Relaxed structures from a DFT study of these cases:
- MoOCl4 adsorbed on a full inhibitor layer of (dimethylamino)trimethylsilane (bound by SiMe3(NMe2) → SiC5H14N* + ½ H2; 2.0 per nm²), less one molecule per cell, on bare Mo(110)
- the reaction MoOCl4 → MoOCl3* + Cl* at a full inhibitor layer of (dimethylamino)trimethylsilane (bound by SiMe3(NMe2) → SiC5H14N* + ½ H2; 2.0 per nm²), less one molecule per cell, on bare Mo(110)
- MoOCl4 adsorbed on a full inhibitor layer of (dimethylamino)trimethylsilane (bound by SiMe3(NMe2) → SiC5H14N* + ½ H2; 2.0 per nm²) on bare Mo(110)
- the reaction MoOCl4 → MoOCl3* + Cl* at a full inhibitor layer of (dimethylamino)trimethylsilane (bound by SiMe3(NMe2) → SiC5H14N* + ½ H2; 2.0 per nm²) on bare Mo(110)

They can include metastable forms and reference structures, such as a clean host or a free molecule. Learned potentials proposed many of the starting structures, and made any amorphous part.

A slab (C15Cl4H42Mo89N3OSi3), relaxed in r2SCAN+rVV10 with the first 44 atoms held:
157
Lattice="12.9631 0 0 -6.1003 11.8623 0 0 0 25" pbc="T T F"
Mo 6.482 0 6
Mo 9.15 0.539 6
Mo 11.819 1.078 6
Mo 1.525 1.618 6
Mo 4.194 2.157 6
Mo 6.863 2.696 6
Mo 9.532 3.235 6
Mo -0.762 3.774 6
Mo 1.906 4.314 6
Mo 4.575 4.853 6
Mo 7.244 5.392 6
Mo -3.05 5.931 6
Mo -0.381 6.47 6
Mo 2.288 7.01 6
Mo 4.957 7.549 6
Mo 7.625 8.088 6
Mo -2.669 8.627 6
Mo 0 9.166 6
Mo 2.669 9.706 6
Mo 5.338 10.245 6
Mo -4.957 10.784 6
Mo -2.288 11.323 6
Mo 0 0 8.223
Mo 2.669 0.539 8.223
Mo 5.338 1.078 8.223
Mo 8.007 1.618 8.223
Mo 10.676 2.157 8.223
Mo 0.381 2.696 8.223
Mo 3.05 3.235 8.223
Mo 5.719 3.774 8.223
Mo 8.388 4.314 8.223
Mo -1.906 4.853 8.223
Mo 0.763 5.392 8.223
Mo 3.431 5.931 8.223
Mo 6.1 6.47 8.223
Mo 8.769 7.01 8.223
Mo -1.525 7.549 8.223
Mo 1.144 8.088 8.223
Mo 3.813 8.627 8.223
Mo 6.482 9.166 8.223
Mo -3.813 9.706 8.223
Mo -1.144 10.245 8.223
Mo 1.525 10.784 8.223
Mo 4.194 11.323 8.223
Mo 9.146 0.536 10.446
Mo -0.743 3.776 10.41
Mo 7.599 8.1 10.433
Mo 5.34 10.222 10.439
Mo 6.489 0.005 10.465
Mo 11.825 1.086 10.454
Mo 1.537 1.619 10.47
Mo 4.177 2.129 10.485
Mo 6.871 2.719 10.463
Mo 9.531 3.238 10.47
Mo 1.915 4.312 10.469
Mo 4.573 4.859 10.461
Mo 7.245 5.4 10.461
Mo 9.888 5.921 10.456
Mo -0.383 6.461 10.472
Mo 2.288 7.027 10.489
Mo 4.949 7.543 10.451
Mo -2.683 8.612 10.463
Mo -0.006 9.174 10.457
Mo 2.668 9.7 10.479
Mo -4.933 10.814 10.48
Mo -2.275 11.327 10.465
Mo 4.209 11.379 12.549
Mo 12.937 0.008 12.605
Mo 5.35 1.104 12.573
Mo 8.056 1.571 12.608
Mo 10.725 2.227 12.553
Mo 0.427 2.7 12.622
Mo 3.036 3.269 12.623
Mo 5.772 3.769 12.552
Mo -1.946 4.851 12.569
Mo 0.693 5.383 12.604
Mo 3.529 5.953 12.612
Mo 6.152 6.461 12.593
Mo 8.791 6.945 12.62
Mo -1.58 7.612 12.582
Mo 1.186 8.111 12.636
Mo 6.482 9.151 12.559
Mo -3.851 9.704 12.556
Mo -1.16 10.238 12.572
Mo 1.521 10.736 12.64
Mo 8.352 4.206 12.8
Mo 3.79 8.633 12.763
Mo 2.681 0.512 12.86
C -2.714 6.438 14.337
C 2.647 11.699 14.335
H 9.858 0.176 14.38
C 0.865 1.1 14.44
H -2.013 5.539 14.499
H -0.095 0.544 14.67
H 0.601 2.163 14.705
H 8.266 0.748 14.771
Cl 3.365 4.619 14.813
Cl 0.563 6.71 14.774
H -2.104 7.233 14.823
H -0.999 10.645 14.833
H 5.503 1.078 14.93
H 6.001 8.822 14.971
N 3.578 0.214 15.137
H -2.638 9.951 15.082
H 5.527 10.525 15.126
N 8.6 4.201 15.194
N 3.92 9.133 15.168
H 9.476 2.276 15.288
H 6.706 6.736 15.27
H 4.227 2.216 15.445
H 10.644 3.595 15.382
H 6.492 4.384 15.448
C -1.957 10.747 15.385
C 4.589 1.198 15.549
C 5.311 9.516 15.475
H 7.126 2.738 15.561
H -4.973 9.978 15.558
C 9.649 3.274 15.695
Si 9.038 5.896 15.674
H 4.394 7.132 15.663
H 0.579 9.259 15.662
Si 2.784 10.452 15.724
Si 1.939 0.457 15.836
C 7.322 3.781 15.821
H 2.668 7.539 15.75
C 7.474 6.833 16.042
C 3.673 7.897 15.952
H 7.704 7.895 16.147
O 0.458 3.84 16.364
Mo 1.494 5.141 16.398
C 1.189 9.792 16.388
H -1.695 10.607 16.444
C -4.794 10.659 16.394
H 4.902 1.033 16.59
H 5.512 9.442 16.551
H 0.623 10.662 16.736
H 9.627 3.215 16.789
H 10.609 0.013 16.893
H 7.367 3.871 16.915
H 7.227 10.811 16.926
H 7.059 6.484 16.994
H 3.773 8.078 17.031
H -4.101 10.189 17.095
H 2.613 2.444 17.235
H -2.006 5.387 17.222
H 1.345 9.137 17.248
C 3.604 11.328 17.171
C -2.987 5.86 17.289
C 2.103 1.491 17.364
H 8.995 0.195 17.574
H -2.811 6.89 17.614
H 1.119 1.707 17.784
Cl 3.251 4.891 17.952
Cl 0.558 6.642 17.958
H 3.856 10.645 17.986
H 2.663 0.913 18.106
H 9.406 5.369 18.083

A slab (C15Cl4H42Mo89N3OSi3), relaxed in r2SCAN+rVV10 with the first 44 atoms held:
157
Lattice="12.9631 0 0 -6.1003 11.8623 0 0 0 25" pbc="T T F"
Mo 6.482 0 6
Mo 9.15 0.539 6
Mo 11.819 1.078 6
Mo 1.525 1.618 6
Mo 4.194 2.157 6
Mo 6.863 2.696 6
Mo 9.532 3.235 6
Mo -0.762 3.774 6
Mo 1.906 4.314 6
Mo 4.575 4.853 6
Mo 7.244 5.392 6
Mo -3.05 5.931 6
Mo -0.381 6.47 6
Mo 2.288 7.01 6
Mo 4.957 7.549 6
Mo 7.625 8.088 6
Mo -2.669 8.627 6
Mo 0 9.166 6
Mo 2.669 9.706 6
Mo 5.338 10.245 6
Mo -4.957 10.784 6
Mo -2.288 11.323 6
Mo 0 0 8.223
Mo 2.669 0.539 8.223
Mo 5.338 1.078 8.223
Mo 8.007 1.618 8.223
Mo 10.676 2.157 8.223
Mo 0.381 2.696 8.223
Mo 3.05 3.235 8.223
Mo 5.719 3.774 8.223
Mo 8.388 4.314 8.223
Mo -1.906 4.853 8.223
Mo 0.763 5.392 8.223
Mo 3.431 5.931 8.223
Mo 6.1 6.47 8.223
Mo 8.769 7.01 8.223
Mo -1.525 7.549 8.223
Mo 1.144 8.088 8.223
Mo 3.813 8.627 8.223
Mo 6.482 9.166 8.223
Mo -3.813 9.706 8.223
Mo -1.144 10.245 8.223
Mo 1.525 10.784 8.223
Mo 4.194 11.323 8.223
Mo 6.485 0.018 10.444
Mo 9.551 3.218 10.438
Mo -0.765 3.759 10.409
Mo 4.596 4.866 10.447
Mo 4.93 7.558 10.436
Mo -2.684 8.623 10.448
Mo 5.338 10.22 10.446
Mo 9.159 0.547 10.462
Mo 11.825 1.057 10.468
Mo 1.536 1.614 10.467
Mo 4.197 2.151 10.489
Mo 6.873 2.717 10.458
Mo 1.915 4.32 10.454
Mo 7.248 5.375 10.46
Mo -3.056 5.94 10.477
Mo -0.398 6.46 10.472
Mo 2.3 7.028 10.479
Mo 7.616 8.077 10.462
Mo -0.012 9.151 10.469
Mo 2.674 9.716 10.464
Mo -4.939 10.799 10.482
Mo -2.288 11.311 10.464
Mo 3.129 3.24 12.539
Mo -1.164 10.273 12.536
Mo 5.357 1.092 12.563
Mo 8.075 1.673 12.604
Mo 10.688 2.206 12.628
Mo 0.425 2.644 12.595
Mo 8.322 4.349 12.623
Mo 0.787 5.337 12.552
Mo 3.47 5.987 12.631
Mo 6.076 6.432 12.564
Mo 8.809 7.011 12.638
Mo 1.158 8.173 12.633
Mo 6.435 9.17 12.558
Mo -3.839 9.663 12.575
Mo 1.452 10.775 12.573
Mo 4.128 11.379 12.637
Mo 6.808 11.842 12.563
Mo -1.848 4.856 12.658
Mo -1.547 7.494 12.72
Mo 3.776 8.692 12.734
Mo 5.683 3.721 12.784
Mo 2.684 0.495 12.856
C 7.666 5.844 14.282
C 2.578 11.761 14.324
C 2.038 2.286 14.359
H 1.468 11.45 14.416
H 6.622 6.321 14.462
H 1.08 2.833 14.605
H 2.796 3.07 14.613
Cl 2.047 5.811 14.622
H 8.617 0.966 14.668
H 8.329 6.639 14.71
Cl -1.594 3.309 14.83
Cl -0.43 8.002 14.908
H -3.557 9.35 14.899
H 5.825 10.369 15.014
Mo -1.484 5.822 15.109
H 6.02 8.596 15.101
H -5.064 10.282 15.168
H -1.499 10.321 15.192
N -3.289 11.431 15.205
H 6.725 1.883 15.299
H 4.959 1.986 15.338
N 5.899 3.833 15.272
N 4.043 9.297 15.347
H 12.601 0.522 15.371
H 4.833 0.176 15.479
C 5.491 9.464 15.529
C -4.025 10.186 15.463
H 4.659 5.51 15.565
C 5.882 2.434 15.713
H 8.927 2.682 15.747
H 3.824 3.977 15.67
C -1.918 11.199 15.691
Si 2.031 1.073 15.779
Si 7.423 4.71 15.758
H 4.198 7.271 15.843
Si 3.121 10.783 15.823
C 4.747 4.49 15.923
O -2.948 6.164 15.868
H 2.582 7.935 16.076
C 0.276 0.727 16.238
C 3.642 8.145 16.178
H 0.926 9.614 16.208
C 8.597 3.444 16.448
H 10.774 0.76 16.506
H -3.969 9.887 16.52
H 5.771 9.531 16.591
H -0.117 1.629 16.716
H 5.893 2.345 16.81
C 1.59 10.273 16.763
H -1.914 10.997 16.772
H 9.477 3.939 16.858
Cl -0.018 5.211 16.913
H -5.915 11.766 16.948
C 10.155 0.02 17.007
H 4.846 4.487 17.015
H 6.338 6.622 16.997
H 1.037 11.193 16.984
C 7.077 5.847 17.212
H 3.878 8.315 17.239
C 2.832 1.694 17.347
H 3.908 1.836 17.317
H 8.078 2.956 17.28
H 8.024 6.339 17.451
H 9.404 0.563 17.588
H 2.369 2.653 17.601
H 1.825 9.797 17.717
H 4.678 11.335 17.717
H 6.752 5.306 18.104
H 2.607 0.998 18.161

A slab (C15Cl4H42Mo89N3OSi3), relaxed in r2SCAN+rVV10 with the first 44 atoms held:
157
Lattice="12.9631 0 0 -6.1003 11.8623 0 0 0 25" pbc="T T F"
Mo 6.482 0 6
Mo 9.15 0.539 6
Mo 11.819 1.078 6
Mo 1.525 1.618 6
Mo 4.194 2.157 6
Mo 6.863 2.696 6
Mo 9.532 3.235 6
Mo -0.762 3.774 6
Mo 1.906 4.314 6
Mo 4.575 4.853 6
Mo 7.244 5.392 6
Mo -3.05 5.931 6
Mo -0.381 6.47 6
Mo 2.288 7.01 6
Mo 4.957 7.549 6
Mo 7.625 8.088 6
Mo -2.669 8.627 6
Mo 0 9.166 6
Mo 2.669 9.706 6
Mo 5.338 10.245 6
Mo -4.957 10.784 6
Mo -2.288 11.323 6
Mo 0 0 8.223
Mo 2.669 0.539 8.223
Mo 5.338 1.078 8.223
Mo 8.007 1.618 8.223
Mo 10.676 2.157 8.223
Mo 0.381 2.696 8.223
Mo 3.05 3.235 8.223
Mo 5.719 3.774 8.223
Mo 8.388 4.314 8.223
Mo -1.906 4.853 8.223
Mo 0.763 5.392 8.223
Mo 3.431 5.931 8.223
Mo 6.1 6.47 8.223
Mo 8.769 7.01 8.223
Mo -1.525 7.549 8.223
Mo 1.144 8.088 8.223
Mo 3.813 8.627 8.223
Mo 6.482 9.166 8.223
Mo -3.813 9.706 8.223
Mo -1.144 10.245 8.223
Mo 1.525 10.784 8.223
Mo 4.194 11.323 8.223
Mo 11.824 1.075 10.449
Mo -0.741 3.763 10.437
Mo 1.897 4.313 10.439
Mo -0.393 6.465 10.414
Mo 4.968 7.56 10.443
Mo 7.63 8.117 10.442
Mo -4.971 10.791 10.434
Mo 0.39 11.848 10.437
Mo 9.138 0.54 10.457
Mo 1.544 1.638 10.488
Mo 4.206 2.145 10.456
Mo 6.876 2.711 10.475
Mo 9.538 3.251 10.464
Mo 4.564 4.841 10.475
Mo 7.252 5.393 10.472
Mo -3.049 5.928 10.477
Mo 2.31 7.019 10.45
Mo -2.664 8.641 10.472
Mo 0.008 9.152 10.462
Mo 2.677 9.722 10.495
Mo 5.323 10.228 10.469
Mo -2.318 11.324 10.459
Mo 7.97 1.639 12.538
Mo 10.686 2.173 12.547
Mo 0.782 5.384 12.549
Mo 3.469 5.982 12.544
Mo 0.005 0.014 12.553
Mo 2.595 0.486 12.614
Mo 5.319 1.128 12.581
Mo 5.718 3.865 12.58
Mo -1.967 4.84 12.608
Mo 6.127 6.489 12.565
Mo 8.764 6.917 12.593
Mo 1.115 8.069 12.562
Mo 6.506 9.158 12.574
Mo -1.128 10.261 12.634
Mo 4.174 11.35 12.641
Mo 0.354 2.719 12.663
Mo 3.006 3.261 12.717
Mo -1.506 7.495 12.722
Mo 3.856 8.576 12.739
Mo -3.781 9.727 12.73
Mo 1.582 10.819 12.688
Mo 8.376 4.31 12.872
C 1.31 3.921 14.36
C 9.581 5.5 14.436
Cl 3.741 1.541 14.531
H 1.082 5.032 14.511
H 2.423 3.911 14.605
H -2.273 5.371 14.619
H 9.439 6.608 14.584
Cl 0.469 9.617 14.611
C 3.146 11.186 14.642
O -1.547 7.664 14.708
H 9.897 0.214 14.799
H 7.311 1.581 14.813
H 5.556 3.231 14.77
Mo -2.106 9.405 14.818
H 2.143 11.567 14.887
H 3.031 6.341 15.119
H 5.279 6.755 15.061
N 7.587 3.632 15.185
N 3.85 8.283 15.165
Cl -4.492 9.317 15.153
H 11.445 2.329 15.339
H 5.899 4.893 15.347
H 5.971 8.372 15.294
H 8.964 2.043 15.355
H 1.833 7.61 15.41
H -0.278 1.09 15.496
C 7.902 2.236 15.488
C 6.169 3.847 15.456
C 2.851 7.3 15.631
C 5.147 7.718 15.572
Si 8.698 4.833 15.918
Si 3.66 9.944 15.912
H 6.059 10.66 15.861
C -0.675 1.999 15.954
Si 0.627 3.329 16.047
H 7.304 6.871 16.041
H -0.749 5.439 16.226
H 7.605 1.956 16.509
H 5.891 3.504 16.462
C 5.3 10.479 16.625
H 2.948 7.123 16.711
H 5.184 7.542 16.656
Cl -1.793 10.78 16.702
H 3.083 4.416 16.789
C -0.01 4.909 16.833
C 7.759 6.196 16.759
H 10.378 3.242 16.937
H 11.924 1.748 16.955
N 1.898 2.691 17.01
H 0.827 5.599 16.98
H 1.49 9.462 17.141
H 5.128 11.426 17.143
H 1.125 0.753 17.294
H 3.95 2.966 17.315
C 9.676 4.002 17.265
H 8.478 6.786 17.335
C 3.008 3.52 17.414
H 6.996 5.829 17.45
C 2.495 9.812 17.373
H 5.709 9.777 17.354
H 2.837 0.922 17.633
C 1.87 1.426 17.717
H -0.439 4.708 17.817
H 10.234 4.766 17.81
H 2.396 10.811 17.808
H 8.978 3.541 17.972
H 2.915 9.166 18.149
H 2.928 3.85 18.461
H 1.647 1.558 18.787

A slab (C10Cl4H28Mo89N2OSi2), relaxed in r2SCAN+rVV10 with the first 44 atoms held:
136
Lattice="12.9631 0 0 -6.1003 11.8623 0 0 0 25" pbc="T T F"
Mo 6.482 0 6
Mo 9.15 0.539 6
Mo 11.819 1.078 6
Mo 1.525 1.618 6
Mo 4.194 2.157 6
Mo 6.863 2.696 6
Mo 9.532 3.235 6
Mo -0.762 3.774 6
Mo 1.906 4.314 6
Mo 4.575 4.853 6
Mo 7.244 5.392 6
Mo -3.05 5.931 6
Mo -0.381 6.47 6
Mo 2.288 7.01 6
Mo 4.957 7.549 6
Mo 7.625 8.088 6
Mo -2.669 8.627 6
Mo 0 9.166 6
Mo 2.669 9.706 6
Mo 5.338 10.245 6
Mo -4.957 10.784 6
Mo -2.288 11.323 6
Mo 0 0 8.223
Mo 2.669 0.539 8.223
Mo 5.338 1.078 8.223
Mo 8.007 1.618 8.223
Mo 10.676 2.157 8.223
Mo 0.381 2.696 8.223
Mo 3.05 3.235 8.223
Mo 5.719 3.774 8.223
Mo 8.388 4.314 8.223
Mo -1.906 4.853 8.223
Mo 0.763 5.392 8.223
Mo 3.431 5.931 8.223
Mo 6.1 6.47 8.223
Mo 8.769 7.01 8.223
Mo -1.525 7.549 8.223
Mo 1.144 8.088 8.223
Mo 3.813 8.627 8.223
Mo 6.482 9.166 8.223
Mo -3.813 9.706 8.223
Mo -1.144 10.245 8.223
Mo 1.525 10.784 8.223
Mo 4.194 11.323 8.223
Mo 6.462 0.028 10.44
Mo 11.821 1.096 10.439
Mo -0.75 3.767 10.419
Mo 7.62 8.091 10.424
Mo 5.34 10.203 10.43
Mo -2.293 11.307 10.448
Mo 9.122 0.545 10.465
Mo 1.538 1.624 10.453
Mo 4.181 2.142 10.468
Mo 6.866 2.714 10.469
Mo 9.526 3.225 10.498
Mo 1.902 4.312 10.456
Mo 4.571 4.851 10.465
Mo 7.247 5.39 10.478
Mo 9.895 5.919 10.467
Mo -0.384 6.473 10.471
Mo 2.303 7.035 10.487
Mo 4.975 7.541 10.458
Mo -2.684 8.615 10.468
Mo -0.01 9.158 10.452
Mo 2.68 9.687 10.466
Mo -4.947 10.795 10.465
Mo 5.313 1.056 12.545
Mo 0.043 0.066 12.558
Mo 10.731 2.217 12.618
Mo 0.394 2.69 12.622
Mo 3.032 3.294 12.606
Mo 5.727 3.761 12.593
Mo -1.935 4.839 12.581
Mo 0.786 5.394 12.594
Mo 3.464 5.924 12.574
Mo 6.105 6.471 12.566
Mo 8.81 6.957 12.603
Mo 6.478 9.217 12.572
Mo -3.823 9.69 12.593
Mo -1.217 10.167 12.58
Mo 1.421 10.729 12.577
Mo 4.249 11.362 12.556
Mo 2.664 0.532 12.732
Mo 8.057 1.625 12.724
Mo -1.515 7.578 12.651
Mo 1.098 8.022 12.688
Mo 8.293 4.234 12.796
Mo 3.786 8.684 12.824
O 9.705 0.954 13.903
C -2.661 6.417 14.329
C 1.483 3.29 14.497
H -2.055 5.459 14.528
H 2.603 3.436 14.645
Mo 3.014 10.678 14.616
Cl 7.021 0.295 14.692
H 12.28 0.247 14.847
H -1.993 7.177 14.814
Cl 5.187 9.346 14.849
Cl 2.252 8.291 14.934
H 1.085 4.195 14.992
N 2.49 0.565 15.132
N 8.383 4.376 15.206
H 6.758 7.119 15.225
H -4.913 10.743 15.25
H 6.31 4.856 15.342
H 4.532 0.154 15.426
H 4.146 1.879 15.401
H -3.179 10.374 15.356
H 8.91 2.342 15.542
H 6.705 3.136 15.52
H 10.281 3.446 15.45
Si 1.231 1.794 15.607
Si 9 6.03 15.633
C -0.415 0.922 15.676
C 3.801 0.9 15.737
H 11.727 1.64 15.731
C -3.961 11.085 15.656
C 9.257 3.336 15.815
C 7.027 4.152 15.766
C 7.579 7.193 15.94
H 7.932 8.226 15.896
H 12.494 0.309 16.582
H 3.741 0.887 16.832
H -4.016 11.091 16.754
H 9.25 3.413 16.907
H 7.03 4.252 16.861
H 7.175 7.016 16.943
Cl 3.333 11.375 16.901
H -2.129 5.366 17.221
C -3.048 5.952 17.268
C 1.555 2.332 17.375
H 2.463 2.929 17.482
H -2.773 6.973 17.55
H 0.715 2.954 17.7
H 1.612 1.488 18.068
H 9.294 5.553 18.074

A slab (C10Cl4H28Mo89N2OSi2), relaxed in r2SCAN+rVV10 with the first 44 atoms held:
136
Lattice="12.9631 0 0 -6.1003 11.8623 0 0 0 25" pbc="T T F"
Mo 6.482 0 6
Mo 9.15 0.539 6
Mo 11.819 1.078 6
Mo 1.525 1.618 6
Mo 4.194 2.157 6
Mo 6.863 2.696 6
Mo 9.532 3.235 6
Mo -0.762 3.774 6
Mo 1.906 4.314 6
Mo 4.575 4.853 6
Mo 7.244 5.392 6
Mo -3.05 5.931 6
Mo -0.381 6.47 6
Mo 2.288 7.01 6
Mo 4.957 7.549 6
Mo 7.625 8.088 6
Mo -2.669 8.627 6
Mo 0 9.166 6
Mo 2.669 9.706 6
Mo 5.338 10.245 6
Mo -4.957 10.784 6
Mo -2.288 11.323 6
Mo 0 0 8.223
Mo 2.669 0.539 8.223
Mo 5.338 1.078 8.223
Mo 8.007 1.618 8.223
Mo 10.676 2.157 8.223
Mo 0.381 2.696 8.223
Mo 3.05 3.235 8.223
Mo 5.719 3.774 8.223
Mo 8.388 4.314 8.223
Mo -1.906 4.853 8.223
Mo 0.763 5.392 8.223
Mo 3.431 5.931 8.223
Mo 6.1 6.47 8.223
Mo 8.769 7.01 8.223
Mo -1.525 7.549 8.223
Mo 1.144 8.088 8.223
Mo 3.813 8.627 8.223
Mo 6.482 9.166 8.223
Mo -3.813 9.706 8.223
Mo -1.144 10.245 8.223
Mo 1.525 10.784 8.223
Mo 4.194 11.323 8.223
Mo 4.194 2.131 10.444
Mo -0.753 3.741 10.414
Mo 4.585 4.844 10.445
Mo 4.985 7.522 10.438
Mo 7.603 8.079 10.426
Mo -0.017 9.184 10.439
Mo 6.485 0.02 10.463
Mo 9.131 0.543 10.452
Mo 11.814 1.079 10.47
Mo 1.534 1.624 10.455
Mo 6.874 2.714 10.474
Mo 9.538 3.236 10.471
Mo 1.913 4.337 10.481
Mo 7.258 5.4 10.478
Mo 9.891 5.913 10.467
Mo -0.379 6.472 10.478
Mo 2.301 7.028 10.462
Mo -2.689 8.608 10.462
Mo 2.64 9.738 10.452
Mo 5.34 10.258 10.454
Mo -4.947 10.791 10.475
Mo -2.284 11.321 10.461
Mo 5.693 3.78 12.538
Mo -1.146 10.206 12.527
Mo 0.084 0.086 12.608
Mo 5.343 1.071 12.59
Mo 8.025 1.606 12.579
Mo 10.678 2.179 12.584
Mo 3.031 3.253 12.574
Mo -1.914 4.842 12.572
Mo 0.71 5.36 12.605
Mo 6.108 6.536 12.634
Mo 8.804 6.946 12.643
Mo -1.567 7.568 12.609
Mo 3.857 8.674 12.588
Mo 6.509 9.17 12.632
Mo -3.801 9.692 12.57
Mo 2.649 0.523 12.726
Mo 0.403 2.675 12.673
Mo 3.456 5.93 12.695
Mo 1.063 8.083 12.682
Mo 1.578 10.8 12.657
Mo 4.215 11.332 12.664
Mo 8.326 4.245 12.778
O 1.767 6.501 13.966
C -2.618 6.387 14.337
C 1.629 3.378 14.501
H 2.697 3.791 14.51
H -1.939 5.462 14.489
Cl 5.932 10.795 14.518
Mo 3.006 7.995 14.666
H -1.97 7.173 14.804
H 4.9 0.231 14.888
Cl 1.044 9.527 14.859
H 1.125 4.237 14.975
Cl 4.595 6.132 14.959
N 2.842 0.701 15.108
H 4.545 1.979 15.073
N 8.537 4.245 15.189
H 9.106 2.206 15.272
H 10.468 3.335 15.276
H -2.908 10.492 15.339
C 4.267 0.976 15.408
H 7.064 7.29 15.392
H 6.89 2.969 15.511
H 6.492 4.697 15.522
H -4.609 10.975 15.521
H -0.598 1.279 15.619
C 9.455 3.172 15.654
Si 9.149 5.888 15.692
C -3.582 11.26 15.739
Si 1.779 2.042 15.783
C 7.229 3.96 15.826
C 7.811 7.092 16.158
C 0.122 1.471 16.412
H 8.308 8.046 16.366
H 4.486 0.883 16.479
Cl 3.955 9.085 16.513
H 9.482 3.125 16.749
H -3.443 11.307 16.829
H 7.315 3.967 16.922
H -0.258 2.306 17.013
H 3.623 3.228 17.02
H 0.165 0.596 17.063
H -1.894 5.068 17.098
H 7.304 6.779 17.075
C 2.683 2.737 17.277
C -2.794 5.667 17.253
H -2.475 6.655 17.598
H 2.041 3.492 17.739
H 2.89 1.98 18.039
H 9.594 5.214 18.065

A slab (C10Cl4H28Mo89N2OSi2), relaxed in r2SCAN+rVV10 with the first 44 atoms held:
136
Lattice="12.9631 0 0 -6.1003 11.8623 0 0 0 25" pbc="T T F"
Mo 6.482 0 6
Mo 9.15 0.539 6
Mo 11.819 1.078 6
Mo 1.525 1.618 6
Mo 4.194 2.157 6
Mo 6.863 2.696 6
Mo 9.532 3.235 6
Mo -0.762 3.774 6
Mo 1.906 4.314 6
Mo 4.575 4.853 6
Mo 7.244 5.392 6
Mo -3.05 5.931 6
Mo -0.381 6.47 6
Mo 2.288 7.01 6
Mo 4.957 7.549 6
Mo 7.625 8.088 6
Mo -2.669 8.627 6
Mo 0 9.166 6
Mo 2.669 9.706 6
Mo 5.338 10.245 6
Mo -4.957 10.784 6
Mo -2.288 11.323 6
Mo 0 0 8.223
Mo 2.669 0.539 8.223
Mo 5.338 1.078 8.223
Mo 8.007 1.618 8.223
Mo 10.676 2.157 8.223
Mo 0.381 2.696 8.223
Mo 3.05 3.235 8.223
Mo 5.719 3.774 8.223
Mo 8.388 4.314 8.223
Mo -1.906 4.853 8.223
Mo 0.763 5.392 8.223
Mo 3.431 5.931 8.223
Mo 6.1 6.47 8.223
Mo 8.769 7.01 8.223
Mo -1.525 7.549 8.223
Mo 1.144 8.088 8.223
Mo 3.813 8.627 8.223
Mo 6.482 9.166 8.223
Mo -3.813 9.706 8.223
Mo -1.144 10.245 8.223
Mo 1.525 10.784 8.223
Mo 4.194 11.323 8.223
Mo 6.453 0.026 10.436
Mo -0.753 3.757 10.415
Mo 4.584 4.835 10.441
Mo 4.987 7.531 10.444
Mo 7.626 8.102 10.417
Mo -0.011 9.18 10.442
Mo -2.303 11.313 10.443
Mo 9.13 0.532 10.479
Mo 11.813 1.077 10.455
Mo 1.527 1.615 10.467
Mo 4.182 2.143 10.467
Mo 6.883 2.726 10.461
Mo 9.533 3.239 10.47
Mo 1.909 4.316 10.466
Mo 7.262 5.398 10.48
Mo 9.898 5.923 10.464
Mo -0.378 6.475 10.469
Mo 2.302 7.025 10.475
Mo -2.666 8.629 10.473
Mo 2.676 9.702 10.481
Mo 5.331 10.222 10.452
Mo -4.949 10.788 10.471
Mo 5.289 1.117 12.522
Mo 6.159 6.457 12.539
Mo 12.927 0.056 12.563
Mo 10.738 2.248 12.561
Mo 3.012 3.315 12.609
Mo 5.708 3.774 12.588
Mo -1.929 4.857 12.587
Mo 0.737 5.36 12.553
Mo 3.454 5.941 12.63
Mo 8.833 6.971 12.609
Mo -1.499 7.575 12.625
Mo 6.511 9.213 12.61
Mo -3.821 9.711 12.589
Mo -1.137 10.17 12.632
Mo 1.416 10.82 12.591
Mo 2.666 0.533 12.708
Mo 8.056 1.633 12.657
Mo 0.407 2.69 12.655
Mo 1.218 8.084 12.681
Mo 3.899 8.581 12.655
Mo 4.143 11.334 12.696
Mo 8.335 4.208 12.786
O 8.687 0.07 13.972
C -2.648 6.396 14.338
C 1.496 3.296 14.526
H -2.002 5.458 14.524
H 2.6 3.543 14.644
Mo 2.658 9.852 14.563
H -2 7.167 14.829
Cl 2.518 7.291 14.772
Cl 5.178 9.356 14.828
Cl 0.153 10.255 14.872
H 12.475 0.178 15.012
H 1.037 4.176 15.011
H 4.808 0.536 15.138
N 2.689 0.66 15.109
N 8.433 4.278 15.166
H 4.168 2.178 15.328
H 6.356 4.721 15.337
H 6.774 7.017 15.265
H -4.556 10.744 15.323
H 8.982 2.235 15.364
H 10.347 3.367 15.353
H -2.796 10.519 15.384
H 6.781 3.004 15.476
C 4.01 1.133 15.594
Si 9.028 5.936 15.635
Si 1.386 1.805 15.656
C 9.325 3.216 15.707
C 7.088 4.02 15.741
C -3.621 11.172 15.688
C -0.223 0.867 15.824
H 11.909 1.574 15.902
C 7.594 7.072 15.982
H 7.945 8.108 15.966
H 12.754 0.274 16.744
H 4.092 1.017 16.682
H 9.316 3.218 16.803
H 7.104 4.103 16.837
H -3.643 11.211 16.786
Cl 2.776 10.286 16.922
H 7.195 6.866 16.98
H -2.089 5.22 17.185
C 9.952 5.798 17.261
C 1.79 2.367 17.401
H 2.672 3.008 17.447
H -2.739 6.807 17.586
H 0.945 2.951 17.779
H 1.935 1.532 18.092
H 9.338 5.36 18.053
